Relaxed structures from a DFT study of Zn(C2H5)2 adsorbed on Ir(111) precovered with 15.5 Zn per nm²

They can include metastable forms and reference structures, such as a clean host or a free molecule. Learned potentials proposed many of the starting structures, and made any amorphous part.

A slab (C4H10Ir96Zn17), relaxed in rev-vdW-DF2 with the first 64 atoms held:
127
Lattice="10.9144 0 0 -5.4572 9.4522 0 0 0 30" pbc="T T F"
Ir 1.364 0.788 6
Ir 4.093 0.788 6
Ir 6.822 0.788 6
Ir 9.55 0.788 6
Ir 0 3.151 6
Ir 2.729 3.151 6
Ir 5.457 3.151 6
Ir 8.186 3.151 6
Ir -1.364 5.514 6
Ir 1.364 5.514 6
Ir 4.093 5.514 6
Ir 6.822 5.514 6
Ir -2.729 7.877 6
Ir 0 7.877 6
Ir 2.729 7.877 6
Ir 5.457 7.877 6
Ir 0 0 8.228
Ir 2.729 0 8.228
Ir 5.457 0 8.228
Ir 8.186 0 8.228
Ir -1.364 2.363 8.228
Ir 1.364 2.363 8.228
Ir 4.093 2.363 8.228
Ir 6.822 2.363 8.228
Ir -2.729 4.726 8.228
Ir 0 4.726 8.228
Ir 2.729 4.726 8.228
Ir 5.457 4.726 8.228
Ir -4.093 7.089 8.228
Ir -1.364 7.089 8.228
Ir 1.364 7.089 8.228
Ir 4.093 7.089 8.228
Ir 0 1.575 10.456
Ir 2.729 1.575 10.456
Ir 5.457 1.575 10.456
Ir 8.186 1.575 10.456
Ir -1.364 3.938 10.456
Ir 1.364 3.938 10.456
Ir 4.093 3.938 10.456
Ir 6.822 3.938 10.456
Ir -2.729 6.301 10.456
Ir 0 6.301 10.456
Ir 2.729 6.301 10.456
Ir 5.457 6.301 10.456
Ir -4.093 8.665 10.456
Ir -1.364 8.665 10.456
Ir 1.364 8.665 10.456
Ir 4.093 8.665 10.456
Ir 1.364 0.788 12.684
Ir 4.093 0.788 12.684
Ir 6.822 0.788 12.684
Ir 9.55 0.788 12.684
Ir 0 3.151 12.684
Ir 2.729 3.151 12.684
Ir 5.457 3.151 12.684
Ir 8.186 3.151 12.684
Ir -1.364 5.514 12.684
Ir 1.364 5.514 12.684
Ir 4.093 5.514 12.684
Ir 6.822 5.514 12.684
Ir -2.729 7.877 12.684
Ir 0 7.877 12.684
Ir 2.729 7.877 12.684
Ir 5.457 7.877 12.684
Ir 5.46 0 14.9
Ir 8.189 0 14.9
Ir 1.369 2.36 14.893
Ir 4.099 2.36 14.904
Ir 6.825 2.361 14.902
Ir 9.551 2.357 14.904
Ir -2.725 4.724 14.897
Ir 0.006 4.726 14.895
Ir 2.73 4.726 14.894
Ir 5.46 4.724 14.897
Ir -4.09 7.088 14.896
Ir -1.361 7.087 14.899
Ir 1.367 7.088 14.902
Ir 4.097 7.087 14.897
Ir -5.455 9.45 14.897
Ir -2.724 9.45 14.898
Ir 0.015 1.57 17.117
Ir 2.738 1.569 17.123
Ir 5.468 1.568 17.14
Ir 8.194 1.568 17.147
Ir -1.352 3.934 17.11
Ir 1.376 3.929 17.115
Ir 4.1 3.936 17.116
Ir 6.831 3.937 17.118
Ir -2.721 6.296 17.119
Ir 0.01 6.295 17.134
Ir 2.739 6.296 17.122
Ir 5.467 6.296 17.124
Ir -4.084 8.659 17.12
Ir -1.355 8.659 17.124
Ir 1.373 8.659 17.119
Ir 4.103 8.657 17.123
Zn 1.38 0.779 19.315
Zn 4.096 0.78 19.312
Zn 6.841 0.791 19.345
Zn 9.589 0.783 19.297
Zn 0.015 3.14 19.308
Zn 2.739 3.141 19.314
Zn 5.45 3.176 19.29
Zn 8.217 3.177 19.289
Zn -1.364 5.496 19.298
Zn 1.387 5.485 19.299
Zn 4.101 5.512 19.316
Zn 6.829 5.512 19.318
Zn -0.003 7.847 19.31
Zn -2.732 7.867 19.308
Zn 2.74 7.86 19.311
Zn 5.467 7.87 19.316
Zn 0.839 8.962 21.533
H 7.137 2.152 21.657
H -0.745 5.941 21.914
H 9.234 0.778 22.105
C 7.105 1.245 22.277
H 0.968 5.714 22.306
C 0.029 6.168 22.667
C 8.467 0.937 22.884
C 0.165 7.662 22.901
H 6.336 1.421 23.052
H -0.801 8.101 23.206
H 8.452 0.031 23.51
H 8.826 1.768 23.517
H -0.259 5.629 23.587
H 0.878 7.86 23.723

A slab (C4H10Ir96Zn17), relaxed in rev-vdW-DF2 with the first 64 atoms held:
127
Lattice="10.9144 0 0 -5.4572 9.4522 0 0 0 30" pbc="T T F"
Ir 1.364 0.788 6
Ir 4.093 0.788 6
Ir 6.822 0.788 6
Ir 9.55 0.788 6
Ir 0 3.151 6
Ir 2.729 3.151 6
Ir 5.457 3.151 6
Ir 8.186 3.151 6
Ir -1.364 5.514 6
Ir 1.364 5.514 6
Ir 4.093 5.514 6
Ir 6.822 5.514 6
Ir -2.729 7.877 6
Ir 0 7.877 6
Ir 2.729 7.877 6
Ir 5.457 7.877 6
Ir 0 0 8.228
Ir 2.729 0 8.228
Ir 5.457 0 8.228
Ir 8.186 0 8.228
Ir -1.364 2.363 8.228
Ir 1.364 2.363 8.228
Ir 4.093 2.363 8.228
Ir 6.822 2.363 8.228
Ir -2.729 4.726 8.228
Ir 0 4.726 8.228
Ir 2.729 4.726 8.228
Ir 5.457 4.726 8.228
Ir -4.093 7.089 8.228
Ir -1.364 7.089 8.228
Ir 1.364 7.089 8.228
Ir 4.093 7.089 8.228
Ir 0 1.575 10.456
Ir 2.729 1.575 10.456
Ir 5.457 1.575 10.456
Ir 8.186 1.575 10.456
Ir -1.364 3.938 10.456
Ir 1.364 3.938 10.456
Ir 4.093 3.938 10.456
Ir 6.822 3.938 10.456
Ir -2.729 6.301 10.456
Ir 0 6.301 10.456
Ir 2.729 6.301 10.456
Ir 5.457 6.301 10.456
Ir -4.093 8.665 10.456
Ir -1.364 8.665 10.456
Ir 1.364 8.665 10.456
Ir 4.093 8.665 10.456
Ir 1.364 0.788 12.684
Ir 4.093 0.788 12.684
Ir 6.822 0.788 12.684
Ir 9.55 0.788 12.684
Ir 0 3.151 12.684
Ir 2.729 3.151 12.684
Ir 5.457 3.151 12.684
Ir 8.186 3.151 12.684
Ir -1.364 5.514 12.684
Ir 1.364 5.514 12.684
Ir 4.093 5.514 12.684
Ir 6.822 5.514 12.684
Ir -2.729 7.877 12.684
Ir 0 7.877 12.684
Ir 2.729 7.877 12.684
Ir 5.457 7.877 12.684
Ir -1.361 2.362 14.899
Ir 1.368 2.361 14.898
Ir 4.097 2.361 14.898
Ir 6.825 2.361 14.898
Ir -2.725 4.723 14.898
Ir 0.004 4.724 14.898
Ir 2.732 4.724 14.898
Ir 5.46 4.724 14.898
Ir -4.09 7.088 14.898
Ir -1.36 7.087 14.898
Ir 1.368 7.087 14.899
Ir 4.097 7.087 14.898
Ir -5.454 9.45 14.899
Ir 2.732 9.45 14.898
Ir -2.725 9.45 14.899
Ir 0.003 9.45 14.899
Ir 0.01 1.569 17.121
Ir 2.739 1.57 17.123
Ir 5.468 1.569 17.123
Ir 8.196 1.569 17.123
Ir -1.354 3.933 17.125
Ir 1.375 3.932 17.123
Ir 4.103 3.932 17.124
Ir 6.831 3.933 17.123
Ir -2.719 6.295 17.119
Ir 0.01 6.296 17.123
Ir 2.739 6.295 17.123
Ir 5.468 6.295 17.122
Ir -4.082 8.658 17.125
Ir -1.354 8.658 17.124
Ir 1.375 8.659 17.124
Ir 4.103 8.659 17.123
Zn 1.374 0.784 19.31
Zn 4.106 0.783 19.311
Zn 6.833 0.78 19.314
Zn 9.562 0.782 19.314
Zn 0.013 3.142 19.31
Zn 2.74 3.144 19.315
Zn 5.468 3.145 19.314
Zn 8.196 3.142 19.306
Zn -1.357 5.513 19.309
Zn 1.378 5.508 19.311
Zn 4.105 5.506 19.313
Zn 6.832 5.507 19.313
Zn -2.714 7.864 19.31
Zn 0.013 7.871 19.315
Zn 2.739 7.87 19.314
Zn 5.466 7.87 19.306
H 8.085 3.472 22.141
H -0.624 4.783 22.064
H 5.649 7.606 22.134
H -3.05 8.903 22.069
Zn -2.32 6.558 22.752
C -1.325 4.878 22.911
C -3.309 8.24 22.913
C 8.724 3.617 23.029
C 6.082 8.093 23.026
H 9.334 2.703 23.133
H 5.577 9.069 23.131
H -0.69 4.984 23.808
H -2.911 8.742 23.813
H 8.049 3.659 23.899
H 5.79 7.479 23.892

A slab (C4H10Ir96Zn17), relaxed in rev-vdW-DF2 with the first 64 atoms held:
127
Lattice="10.9144 0 0 -5.4572 9.4522 0 0 0 30" pbc="T T F"
Ir 1.364 0.788 6
Ir 4.093 0.788 6
Ir 6.822 0.788 6
Ir 9.55 0.788 6
Ir 0 3.151 6
Ir 2.729 3.151 6
Ir 5.457 3.151 6
Ir 8.186 3.151 6
Ir -1.364 5.514 6
Ir 1.364 5.514 6
Ir 4.093 5.514 6
Ir 6.822 5.514 6
Ir -2.729 7.877 6
Ir 0 7.877 6
Ir 2.729 7.877 6
Ir 5.457 7.877 6
Ir 0 0 8.228
Ir 2.729 0 8.228
Ir 5.457 0 8.228
Ir 8.186 0 8.228
Ir -1.364 2.363 8.228
Ir 1.364 2.363 8.228
Ir 4.093 2.363 8.228
Ir 6.822 2.363 8.228
Ir -2.729 4.726 8.228
Ir 0 4.726 8.228
Ir 2.729 4.726 8.228
Ir 5.457 4.726 8.228
Ir -4.093 7.089 8.228
Ir -1.364 7.089 8.228
Ir 1.364 7.089 8.228
Ir 4.093 7.089 8.228
Ir 0 1.575 10.456
Ir 2.729 1.575 10.456
Ir 5.457 1.575 10.456
Ir 8.186 1.575 10.456
Ir -1.364 3.938 10.456
Ir 1.364 3.938 10.456
Ir 4.093 3.938 10.456
Ir 6.822 3.938 10.456
Ir -2.729 6.301 10.456
Ir 0 6.301 10.456
Ir 2.729 6.301 10.456
Ir 5.457 6.301 10.456
Ir -4.093 8.665 10.456
Ir -1.364 8.665 10.456
Ir 1.364 8.665 10.456
Ir 4.093 8.665 10.456
Ir 1.364 0.788 12.684
Ir 4.093 0.788 12.684
Ir 6.822 0.788 12.684
Ir 9.55 0.788 12.684
Ir 0 3.151 12.684
Ir 2.729 3.151 12.684
Ir 5.457 3.151 12.684
Ir 8.186 3.151 12.684
Ir -1.364 5.514 12.684
Ir 1.364 5.514 12.684
Ir 4.093 5.514 12.684
Ir 6.822 5.514 12.684
Ir -2.729 7.877 12.684
Ir 0 7.877 12.684
Ir 2.729 7.877 12.684
Ir 5.457 7.877 12.684
Ir 5.461 -0.001 14.9
Ir -1.362 2.361 14.901
Ir 1.366 2.361 14.893
Ir 4.099 2.359 14.9
Ir 6.824 2.361 14.899
Ir -2.724 4.724 14.896
Ir 0.004 4.724 14.896
Ir 2.732 4.727 14.9
Ir 5.46 4.724 14.897
Ir -4.089 7.088 14.897
Ir -1.361 7.087 14.897
Ir 1.369 7.087 14.901
Ir 4.096 7.087 14.899
Ir -5.454 9.449 14.9
Ir -2.724 9.451 14.895
Ir 2.733 9.451 14.9
Ir 0.011 1.57 17.123
Ir 2.735 1.57 17.118
Ir 5.468 1.568 17.137
Ir 8.196 1.569 17.129
Ir -1.353 3.934 17.119
Ir 1.374 3.929 17.117
Ir 4.102 3.932 17.116
Ir 6.832 3.935 17.118
Ir -2.718 6.296 17.124
Ir 0.009 6.295 17.123
Ir 2.739 6.296 17.136
Ir 5.47 6.295 17.119
Ir -4.081 8.659 17.119
Ir -1.355 8.658 17.12
Ir 1.374 8.659 17.121
Ir 4.102 8.658 17.131
Zn 1.372 0.781 19.315
Zn 4.08 0.783 19.3
Zn 6.83 0.793 19.324
Zn 9.569 0.784 19.31
Zn 0.01 3.143 19.313
Zn 2.737 3.142 19.313
Zn 5.46 3.161 19.299
Zn 8.203 3.165 19.299
Zn -1.353 5.509 19.315
Zn 1.368 5.486 19.301
Zn 4.113 5.49 19.299
Zn 6.835 5.51 19.318
Zn -2.714 7.87 19.316
Zn 0 7.867 19.306
Zn 2.742 7.858 19.323
Zn 5.492 7.868 19.299
Zn 2.023 9.03 21.61
H 5.869 1.699 21.902
H 3.671 6.934 21.884
H 8.227 2.665 22.108
H 1.339 5.92 22.104
C 6.651 1.192 22.485
C 2.885 7.426 22.474
C 7.718 2.175 22.957
C 1.839 6.423 22.951
H 6.145 0.711 23.343
H 3.39 7.913 23.329
H 8.499 1.686 23.56
H 7.286 2.983 23.574
H 2.288 5.626 23.571
H 1.048 6.898 23.554

A slab (C4H10Ir96Zn17), relaxed in rev-vdW-DF2 with the first 64 atoms held:
127
Lattice="10.9144 0 0 -5.4572 9.4522 0 0 0 30" pbc="T T F"
Ir 1.364 0.788 6
Ir 4.093 0.788 6
Ir 6.822 0.788 6
Ir 9.55 0.788 6
Ir 0 3.151 6
Ir 2.729 3.151 6
Ir 5.457 3.151 6
Ir 8.186 3.151 6
Ir -1.364 5.514 6
Ir 1.364 5.514 6
Ir 4.093 5.514 6
Ir 6.822 5.514 6
Ir -2.729 7.877 6
Ir 0 7.877 6
Ir 2.729 7.877 6
Ir 5.457 7.877 6
Ir 0 0 8.228
Ir 2.729 0 8.228
Ir 5.457 0 8.228
Ir 8.186 0 8.228
Ir -1.364 2.363 8.228
Ir 1.364 2.363 8.228
Ir 4.093 2.363 8.228
Ir 6.822 2.363 8.228
Ir -2.729 4.726 8.228
Ir 0 4.726 8.228
Ir 2.729 4.726 8.228
Ir 5.457 4.726 8.228
Ir -4.093 7.089 8.228
Ir -1.364 7.089 8.228
Ir 1.364 7.089 8.228
Ir 4.093 7.089 8.228
Ir 0 1.575 10.456
Ir 2.729 1.575 10.456
Ir 5.457 1.575 10.456
Ir 8.186 1.575 10.456
Ir -1.364 3.938 10.456
Ir 1.364 3.938 10.456
Ir 4.093 3.938 10.456
Ir 6.822 3.938 10.456
Ir -2.729 6.301 10.456
Ir 0 6.301 10.456
Ir 2.729 6.301 10.456
Ir 5.457 6.301 10.456
Ir -4.093 8.665 10.456
Ir -1.364 8.665 10.456
Ir 1.364 8.665 10.456
Ir 4.093 8.665 10.456
Ir 1.364 0.788 12.684
Ir 4.093 0.788 12.684
Ir 6.822 0.788 12.684
Ir 9.55 0.788 12.684
Ir 0 3.151 12.684
Ir 2.729 3.151 12.684
Ir 5.457 3.151 12.684
Ir 8.186 3.151 12.684
Ir -1.364 5.514 12.684
Ir 1.364 5.514 12.684
Ir 4.093 5.514 12.684
Ir 6.822 5.514 12.684
Ir -2.729 7.877 12.684
Ir 0 7.877 12.684
Ir 2.729 7.877 12.684
Ir 5.457 7.877 12.684
Ir -1.361 2.361 14.898
Ir 1.368 2.361 14.898
Ir 4.096 2.361 14.899
Ir 6.825 2.361 14.898
Ir -2.725 4.724 14.898
Ir 0.003 4.724 14.898
Ir 2.732 4.724 14.898
Ir 5.461 4.724 14.898
Ir -4.089 7.088 14.898
Ir -1.362 7.087 14.899
Ir 1.368 7.087 14.899
Ir 4.096 7.088 14.898
Ir -2.725 9.45 14.898
Ir -5.454 9.451 14.898
Ir 0.003 9.45 14.897
Ir 2.732 9.45 14.898
Ir 0.01 1.569 17.124
Ir 2.739 1.569 17.122
Ir 5.468 1.569 17.124
Ir 8.196 1.569 17.123
Ir -1.354 3.932 17.123
Ir 1.374 3.933 17.122
Ir 4.104 3.932 17.123
Ir 6.832 3.932 17.123
Ir -2.719 6.295 17.125
Ir 0.01 6.296 17.122
Ir 2.739 6.296 17.126
Ir 5.467 6.296 17.119
Ir -4.084 8.659 17.123
Ir -1.353 8.659 17.122
Ir 1.374 8.659 17.123
Ir 4.103 8.659 17.122
Zn 1.375 0.782 19.313
Zn 4.104 0.78 19.312
Zn 6.832 0.782 19.315
Zn 9.562 0.781 19.314
Zn 0.011 3.145 19.316
Zn 2.738 3.142 19.305
Zn 5.471 3.143 19.314
Zn 8.198 3.141 19.31
Zn -1.351 5.507 19.31
Zn 1.373 5.508 19.31
Zn 4.112 5.508 19.311
Zn 6.824 5.507 19.31
Zn -2.716 7.872 19.306
Zn 0.011 7.87 19.315
Zn 2.739 7.874 19.311
Zn 5.466 7.872 19.312
H 3.386 3.122 22.149
H -2.981 5.242 22.051
H 3.02 5.662 22.053
H -3.338 7.782 22.149
Zn 5.477 5.454 22.723
C 3.545 5.183 22.898
C 7.411 5.721 22.896
C 3.111 3.718 23.036
C -3.066 7.184 23.036
H 2.018 3.62 23.158
H -1.973 7.28 23.161
H 7.714 5.149 23.792
H 3.24 5.753 23.795
H 3.58 3.229 23.904
H -3.536 7.675 23.903

A slab (C4H10Ir96Zn17), relaxed in rev-vdW-DF2 with the first 64 atoms held:
127
Lattice="10.9144 0 0 -5.4572 9.4522 0 0 0 30" pbc="T T F"
Ir 1.364 0.788 6
Ir 4.093 0.788 6
Ir 6.822 0.788 6
Ir 9.55 0.788 6
Ir 0 3.151 6
Ir 2.729 3.151 6
Ir 5.457 3.151 6
Ir 8.186 3.151 6
Ir -1.364 5.514 6
Ir 1.364 5.514 6
Ir 4.093 5.514 6
Ir 6.822 5.514 6
Ir -2.729 7.877 6
Ir 0 7.877 6
Ir 2.729 7.877 6
Ir 5.457 7.877 6
Ir 0 0 8.228
Ir 2.729 0 8.228
Ir 5.457 0 8.228
Ir 8.186 0 8.228
Ir -1.364 2.363 8.228
Ir 1.364 2.363 8.228
Ir 4.093 2.363 8.228
Ir 6.822 2.363 8.228
Ir -2.729 4.726 8.228
Ir 0 4.726 8.228
Ir 2.729 4.726 8.228
Ir 5.457 4.726 8.228
Ir -4.093 7.089 8.228
Ir -1.364 7.089 8.228
Ir 1.364 7.089 8.228
Ir 4.093 7.089 8.228
Ir 0 1.575 10.456
Ir 2.729 1.575 10.456
Ir 5.457 1.575 10.456
Ir 8.186 1.575 10.456
Ir -1.364 3.938 10.456
Ir 1.364 3.938 10.456
Ir 4.093 3.938 10.456
Ir 6.822 3.938 10.456
Ir -2.729 6.301 10.456
Ir 0 6.301 10.456
Ir 2.729 6.301 10.456
Ir 5.457 6.301 10.456
Ir -4.093 8.665 10.456
Ir -1.364 8.665 10.456
Ir 1.364 8.665 10.456
Ir 4.093 8.665 10.456
Ir 1.364 0.788 12.684
Ir 4.093 0.788 12.684
Ir 6.822 0.788 12.684
Ir 9.55 0.788 12.684
Ir 0 3.151 12.684
Ir 2.729 3.151 12.684
Ir 5.457 3.151 12.684
Ir 8.186 3.151 12.684
Ir -1.364 5.514 12.684
Ir 1.364 5.514 12.684
Ir 4.093 5.514 12.684
Ir 6.822 5.514 12.684
Ir -2.729 7.877 12.684
Ir 0 7.877 12.684
Ir 2.729 7.877 12.684
Ir 5.457 7.877 12.684
Ir 5.462 -0.001 14.901
Ir 8.19 -0.001 14.9
Ir -1.363 2.361 14.902
Ir 1.367 2.36 14.893
Ir 4.099 2.359 14.9
Ir 6.825 2.361 14.9
Ir -2.724 4.724 14.897
Ir 0.005 4.725 14.896
Ir 2.731 4.727 14.9
Ir 5.46 4.724 14.897
Ir -4.088 7.087 14.897
Ir -1.361 7.087 14.897
Ir 1.369 7.087 14.901
Ir 4.096 7.087 14.899
Ir -5.454 9.449 14.9
Ir -2.724 9.451 14.896
Ir 0.011 1.57 17.123
Ir 2.736 1.57 17.118
Ir 5.468 1.569 17.136
Ir 8.196 1.569 17.133
Ir -1.353 3.934 17.119
Ir 1.373 3.928 17.116
Ir 4.102 3.932 17.116
Ir 6.832 3.935 17.118
Ir -2.718 6.296 17.124
Ir 0.009 6.295 17.122
Ir 2.738 6.296 17.138
Ir 5.47 6.295 17.118
Ir -4.082 8.659 17.119
Ir -1.355 8.658 17.121
Ir 1.375 8.659 17.121
Ir 4.103 8.658 17.127
Zn 1.373 0.781 19.314
Zn 4.083 0.784 19.301
Zn 6.823 0.791 19.324
Zn 9.567 0.786 19.31
Zn 0.009 3.141 19.315
Zn 2.736 3.143 19.312
Zn 5.458 3.162 19.299
Zn 8.207 3.169 19.298
Zn -1.352 5.511 19.317
Zn 1.364 5.483 19.3
Zn 4.114 5.491 19.299
Zn 6.836 5.509 19.318
Zn -2.716 7.87 19.314
Zn 0.001 7.865 19.306
Zn 2.749 7.861 19.321
Zn 5.487 7.867 19.3
Zn 2.015 9.027 21.604
H 6.517 2.068 21.87
H 3.001 6.553 21.899
H 4.463 0.579 22.133
H 5.036 8.078 22.138
C 6.551 1.146 22.468
C 2.958 7.481 22.486
C 5.162 0.758 22.968
C 4.343 7.893 22.978
H 7.24 1.341 23.311
H 2.275 7.289 23.335
H 4.715 1.553 23.591
H 4.806 7.109 23.603
H 4.316 8.815 23.58
H -0.279 9.291 23.576
